Relaxed crystal structures

TiSnO3 (R-3c), relaxed in r2SCAN:
{"group": "R-3c", "cell": {"a": 5.54, "c": 13.476}, "sites": [["Sn", "6a", 0, 0, 0.25], ["Ti", "6b", 0, 0, 0], ["O", "18e", 0.4517, 0, 0.25]]}

PbTiO3 (R3m), relaxed in r2SCAN:
{"group": "R3m", "cell": {"a": 5.589, "c": 6.956}, "sites": [["Ti", "3a", 0, 0, 0], ["Pb", "3a", 0, 0, 0.4795], ["O", "9b", 0.1685, 0.8315, 0.8719]]}
